Relaxed structures: P42/mnm MgSb2O6(001) on I4/mmm Ba4As2O(001)

5 cells of MgSb2O6(001) on 4 of Ba4As2O(001), with [2-10] along [010]; the film is strained by −1.2% and −1.2% in the plane and +0.9% along its normal. The learned potential PET-MAD placed the film on the substrate, for up to three pairs of terminations. DFT then relaxed up to 6 Å on each side of the interface, with the rest of the substrate held and the rest of the film rigid, and the same atoms of each slab alone.

The interface (24 As, 48 Ba, 20 Mg, 132 O and 40 Sb atoms), relaxed in r2SCAN+rVV10:
264
Lattice="10.2722 0 0 0 10.2722 0 0 0 57.6" pbc="T T F"
Ba 0.001 0.014 6.836
Ba 5.137 0.014 6.836
Ba 0.001 5.15 6.836
Ba 5.137 5.15 6.836
As 2.565 2.566 7.569
As 7.701 2.566 7.569
As 2.565 7.702 7.569
As 7.701 7.702 7.569
O 0.003 0.004 9.401
O 5.139 0.004 9.401
O 0.003 5.14 9.401
O 5.139 5.14 9.401
Ba 2.565 0.003 9.812
Ba 7.701 0.003 9.812
Ba 5.133 2.574 9.816
Ba 10.269 2.574 9.816
Ba 2.565 5.139 9.812
Ba 7.701 5.139 9.812
Ba 5.133 7.71 9.816
Ba 10.269 7.71 9.816
As 2.568 2.568 12.306
As 7.704 2.568 12.306
As 2.568 7.704 12.306
As 7.704 7.704 12.306
Ba 0 0 12.985
Ba 5.136 0 12.985
Ba 0 5.136 12.985
Ba 5.136 5.136 12.985
Ba 2.568 2.568 15.566
Ba 7.704 2.568 15.566
Ba 2.568 7.704 15.566
Ba 7.704 7.704 15.566
As 0 0 16.245
As 5.136 0 16.245
As 0 5.136 16.245
As 5.136 5.136 16.245
Ba 2.568 0 18.586
Ba 7.704 0 18.586
Ba 0 2.568 18.586
O 2.568 2.568 18.586
Ba 5.136 2.568 18.586
O 7.704 2.568 18.586
Ba 2.568 5.136 18.586
Ba 7.704 5.136 18.586
Ba 0 7.704 18.586
O 2.568 7.704 18.586
Ba 5.136 7.704 18.586
O 7.704 7.704 18.586
As 0 0 20.927
As 5.136 0 20.927
As 0 5.136 20.927
As 5.136 5.136 20.927
Ba 2.568 2.568 21.606
Ba 7.704 2.568 21.606
Ba 2.568 7.704 21.606
Ba 7.704 7.704 21.606
Ba 0 0 24.187
Ba 5.136 0 24.187
Ba 0 5.136 24.187
Ba 5.136 5.136 24.187
As 2.568 2.568 24.866
As 7.704 2.568 24.866
As 2.568 7.704 24.866
As 7.704 7.704 24.866
O 5.174 0.001 26.768
O 10.252 0.067 26.775
O 5.139 5.082 26.758
O 10.248 5.129 26.778
Ba 0.014 7.741 27.114
Ba 5.112 7.678 27.118
Ba 5.038 2.548 27.189
Ba 0.069 2.601 27.229
Ba 7.686 5.12 27.229
Ba 7.712 0.056 27.316
Ba 2.58 10.264 27.266
Ba 2.555 5.186 27.356
As 7.736 7.69 29.163
As 2.555 2.561 29.405
As 2.484 7.796 29.417
As 7.891 2.538 30.382
Ba 0.396 0.404 30.924
Ba 9.855 5.996 30.916
Ba 5.386 8.955 30.875
Ba 4.844 4.22 31.179
O 4.964 6.709 32.157
O 0.047 8.229 32.189
O 8.698 0.311 32.757
O 0.899 1.841 33.033
O 10.197 4.675 32.986
O 7.705 5.55 33.044
Sb 7.513 2.135 33.11
O 3.247 3.68 33.102
O 7.193 8.341 33.104
O 5.732 2.805 33.151
O 5.14 9.988 33.166
Sb 3.332 0.257 33.313
Sb 9.05 8.774 33.437
Sb 1.42 3.666 33.469
Sb 6.219 6.564 33.526
Mg 8.917 5.182 34.606
Mg 4.544 3.316 34.699
O 8.2 3.253 34.71
O 7.152 1.023 34.807
O 5.247 5.261 34.782
O 1.801 5.387 34.835
O 9.159 7.286 34.824
O 2.941 9.225 34.833
Mg 6.239 9.555 34.76
Mg 0.269 1.232 34.891
O 3.663 1.415 34.893
O 10.019 9.612 34.931
Mg 2.379 7.275 34.977
O 5.771 7.655 35.066
O 0.971 3.024 35.222
Sb 7.543 2.225 36.348
Sb 3.376 0.18 36.43
O 5.692 2.888 36.401
O 7.365 5.712 36.42
O 7.712 9.056 36.427
O 1.516 0.73 36.479
O 9.371 1.551 36.498
O 3.312 3.76 36.461
Sb 1.437 4.377 36.505
O 9.828 4.985 36.462
Sb 5.489 6.302 36.477
O 3.605 6.914 36.506
O 1.159 7.734 36.488
Sb 9.567 8.389 36.463
O 5.241 9.88 36.471
O 7.09 1.041 37.899
O 3.8 1.412 37.917
O 7.962 3.441 37.878
O 5.881 7.573 37.943
O 3.018 9.237 37.938
Sb 0.342 1.224 37.99
O 0.988 3.085 37.959
Sb 4.472 3.25 37.965
O 5.114 5.109 37.974
Sb 8.556 5.309 37.954
O 1.794 5.54 38.017
O 9.15 7.188 37.951
Sb 2.403 7.392 38.009
Sb 6.51 9.44 37.964
O 10.002 9.608 37.952
Mg 3.428 0.185 39.535
O 1.528 0.826 39.536
O 9.438 1.601 39.535
Mg 7.537 2.24 39.535
O 5.637 2.881 39.536
O 3.274 3.655 39.535
Mg 1.374 4.294 39.535
O 9.745 4.935 39.536
O 7.383 5.71 39.535
Mg 5.482 6.349 39.535
O 3.582 6.989 39.536
O 1.22 7.764 39.535
Mg 9.591 8.403 39.535
O 7.691 9.044 39.536
O 5.329 9.818 39.535
O 7.134 1.025 41.136
Sb 0.346 1.213 41.093
O 3.835 1.4 41.137
O 0.971 3.079 41.136
Sb 4.455 3.268 41.093
O 7.944 3.454 41.137
O 5.08 5.134 41.136
Sb 8.564 5.322 41.093
O 1.78 5.509 41.137
O 9.189 7.188 41.136
Sb 2.401 7.376 41.093
O 5.889 7.563 41.137
O 3.025 9.243 41.136
Sb 6.51 9.431 41.093
O 9.998 9.617 41.137
Sb 3.428 0.185 42.648
O 1.56 0.807 42.605
O 9.404 1.617 42.605
Sb 7.537 2.24 42.648
O 5.669 2.861 42.605
O 3.241 3.672 42.605
Sb 1.374 4.294 42.648
O 9.778 4.916 42.605
O 7.35 5.726 42.605
Sb 5.483 6.349 42.648
O 3.615 6.97 42.605
O 1.186 7.781 42.605
Sb 9.592 8.403 42.648
O 7.724 9.024 42.605
O 5.295 9.835 42.605
O 7.147 1.059 44.205
Mg 0.347 1.212 44.205
O 3.818 1.365 44.206
O 0.983 3.114 44.205
Mg 4.456 3.267 44.205
O 7.927 3.42 44.206
O 5.092 5.168 44.205
Mg 8.565 5.321 44.205
O 1.764 5.474 44.206
O 9.201 7.223 44.205
Mg 2.401 7.376 44.205
O 5.873 7.529 44.206
O 3.038 9.277 44.205
Mg 6.51 9.43 44.205
O 9.982 9.583 44.206
Sb 3.429 0.185 45.78
O 1.564 0.805 45.782
O 9.402 1.621 45.781
Sb 7.538 2.24 45.78
O 5.673 2.86 45.782
O 3.239 3.675 45.781
Sb 1.374 4.294 45.78
O 9.781 4.914 45.782
O 7.347 5.73 45.781
Sb 5.483 6.349 45.78
O 3.618 6.968 45.782
O 1.184 7.784 45.781
Sb 9.592 8.403 45.78
O 7.727 9.023 45.782
O 5.293 9.838 45.781
O 7.133 1.024 47.296
Sb 0.347 1.212 47.267
O 3.833 1.399 47.298
O 0.969 3.078 47.296
Sb 4.456 3.266 47.267
O 7.942 3.454 47.298
O 5.078 5.133 47.296
Sb 8.565 5.321 47.267
O 1.778 5.508 47.298
O 9.187 7.187 47.296
Sb 2.401 7.375 47.267
O 5.887 7.563 47.298
O 3.024 9.242 47.296
Sb 6.51 9.43 47.267
O 9.996 9.617 47.298
O 1.562 0.808 48.809
O 9.402 1.616 48.809
O 5.671 2.862 48.809
O 3.239 3.671 48.809
O 9.779 4.917 48.809
O 7.348 5.725 48.809
O 3.616 6.971 48.809
O 1.184 7.78 48.809
O 7.725 9.025 48.809
O 5.293 9.834 48.809
Mg 3.427 0.184 49.107
Mg 7.536 2.238 49.107
Mg 1.373 4.293 49.107
Mg 5.482 6.347 49.107
Mg 9.59 8.402 49.107
Sb 0.345 1.21 50.293
Sb 4.454 3.265 50.293
Sb 8.563 5.319 50.293
Sb 2.4 7.373 50.293
Sb 6.509 9.428 50.293
O 7.081 0.867 50.737
O 3.884 1.552 50.736
O 0.918 2.921 50.737
O 7.993 3.606 50.736
O 5.027 4.976 50.737
O 1.83 5.661 50.736
O 9.136 7.03 50.737
O 5.939 7.715 50.736
O 2.972 9.085 50.737
O 10.047 9.77 50.736

The strained slab of P42/mnm MgSb2O6(001) alone (20 Mg, 120 O and 40 Sb atoms), relaxed in r2SCAN+rVV10:
180
Lattice="10.2722 0 0 0 10.2722 0 0 0 32" pbc="T T F"
O 1.72 0.75 7.137
O 9.235 1.668 7.138
O 5.829 2.804 7.137
O 3.071 3.722 7.138
O 9.938 4.858 7.137
O 7.18 5.777 7.138
O 3.775 6.913 7.137
O 1.017 7.831 7.138
O 7.883 8.967 7.137
O 5.126 9.886 7.138
Sb 3.423 0.181 7.585
Sb 7.532 2.236 7.585
Sb 1.369 4.29 7.584
Sb 5.477 6.345 7.585
Sb 9.586 8.399 7.584
Mg 0.341 1.209 8.784
Mg 4.45 3.263 8.784
Mg 8.559 5.318 8.784
Mg 2.396 7.372 8.784
Mg 6.505 9.427 8.784
O 7.127 1.025 9.064
O 3.828 1.393 9.063
O 0.963 3.079 9.064
O 7.937 3.448 9.063
O 5.072 5.133 9.064
O 1.773 5.502 9.063
O 9.181 7.188 9.063
O 5.882 7.557 9.063
O 3.018 9.242 9.064
O 9.991 9.611 9.063
Sb 3.423 0.182 10.613
O 1.56 0.806 10.584
O 9.394 1.613 10.584
Sb 7.532 2.237 10.613
O 5.669 2.86 10.584
O 3.231 3.667 10.584
Sb 1.368 4.291 10.613
O 9.777 4.914 10.584
O 7.34 5.722 10.584
Sb 5.477 6.346 10.613
O 3.614 6.969 10.584
O 1.176 7.776 10.584
Sb 9.586 8.4 10.613
O 7.723 9.023 10.584
O 5.285 9.831 10.584
O 7.121 1.017 12.089
Sb 0.341 1.21 12.096
O 3.833 1.403 12.089
O 0.958 3.071 12.089
Sb 4.45 3.264 12.096
O 7.942 3.457 12.089
O 5.067 5.126 12.089
Sb 8.559 5.319 12.096
O 1.778 5.511 12.089
O 9.176 7.18 12.089
Sb 2.395 7.373 12.096
O 5.887 7.566 12.089
O 3.013 9.235 12.089
Sb 6.504 9.427 12.096
O 9.996 9.62 12.089
Mg 3.422 0.183 13.666
O 1.522 0.823 13.666
O 9.432 1.598 13.665
Mg 7.531 2.237 13.666
O 5.631 2.878 13.666
O 3.268 3.652 13.665
Mg 1.368 4.291 13.666
O 9.739 4.932 13.666
O 7.377 5.707 13.665
Mg 5.476 6.346 13.666
O 3.576 6.987 13.666
O 1.214 7.761 13.665
Mg 9.585 8.4 13.666
O 7.685 9.041 13.666
O 5.323 9.816 13.665
Sb 0.341 1.21 15.223
Sb 4.449 3.265 15.223
Sb 8.558 5.319 15.223
Sb 2.395 7.373 15.223
Sb 6.504 9.428 15.223
O 7.128 1.022 15.266
O 3.829 1.397 15.267
O 0.965 3.077 15.266
O 7.938 3.451 15.267
O 5.074 5.131 15.266
O 1.774 5.506 15.267
O 9.183 7.186 15.266
O 5.883 7.56 15.267
O 3.019 9.24 15.266
O 9.992 9.614 15.267
O 1.554 0.804 16.735
O 9.398 1.614 16.735
O 5.663 2.858 16.735
O 3.235 3.669 16.735
O 9.772 4.913 16.735
O 7.344 5.723 16.735
O 3.609 6.967 16.735
O 1.18 7.778 16.735
O 7.718 9.022 16.735
O 5.289 9.832 16.735
Sb 3.422 0.182 16.778
Sb 7.531 2.237 16.778
Sb 1.368 4.291 16.778
Sb 5.477 6.346 16.778
Sb 9.586 8.4 16.778
O 7.141 1.056 18.335
Mg 0.341 1.21 18.335
O 3.812 1.363 18.336
O 0.977 3.111 18.335
Mg 4.45 3.264 18.335
O 7.921 3.417 18.336
O 5.086 5.165 18.335
Mg 8.559 5.318 18.335
O 1.758 5.471 18.336
O 9.195 7.22 18.335
Mg 2.396 7.373 18.335
O 5.867 7.526 18.336
O 3.032 9.274 18.335
Mg 6.504 9.427 18.335
O 9.976 9.58 18.336
Sb 3.423 0.182 19.91
O 1.558 0.802 19.912
O 9.396 1.618 19.911
Sb 7.532 2.237 19.91
O 5.667 2.857 19.912
O 3.232 3.672 19.911
Sb 1.368 4.291 19.91
O 9.775 4.911 19.912
O 7.341 5.727 19.911
Sb 5.477 6.346 19.91
O 3.612 6.966 19.912
O 1.178 7.781 19.911
Sb 9.586 8.4 19.91
O 7.721 9.02 19.912
O 5.287 9.835 19.911
O 7.127 1.021 21.426
Sb 0.341 1.209 21.397
O 3.827 1.397 21.428
O 0.963 3.075 21.426
Sb 4.45 3.264 21.397
O 7.936 3.451 21.428
O 5.072 5.13 21.426
Sb 8.559 5.318 21.397
O 1.772 5.505 21.428
O 9.181 7.184 21.426
Sb 2.395 7.372 21.397
O 5.881 7.56 21.428
O 3.018 9.239 21.426
Sb 6.504 9.427 21.397
O 9.99 9.614 21.428
O 1.556 0.805 22.939
O 9.396 1.613 22.939
O 5.665 2.859 22.939
O 3.233 3.668 22.939
O 9.773 4.914 22.939
O 7.342 5.722 22.939
O 3.61 6.968 22.939
O 1.178 7.777 22.939
O 7.719 9.022 22.939
O 5.287 9.831 22.939
Mg 3.421 0.181 23.237
Mg 7.53 2.235 23.237
Mg 1.367 4.29 23.237
Mg 5.476 6.344 23.237
Mg 9.584 8.399 23.237
Sb 0.339 1.207 24.423
Sb 4.448 3.262 24.423
Sb 8.557 5.316 24.423
Sb 2.394 7.371 24.423
Sb 6.503 9.425 24.423
O 7.075 0.864 24.867
O 3.878 1.549 24.866
O 0.912 2.918 24.867
O 7.987 3.603 24.866
O 5.021 4.973 24.867
O 1.824 5.658 24.866
O 9.13 7.027 24.867
O 5.933 7.712 24.866
O 2.966 9.082 24.867
O 10.041 9.767 24.866
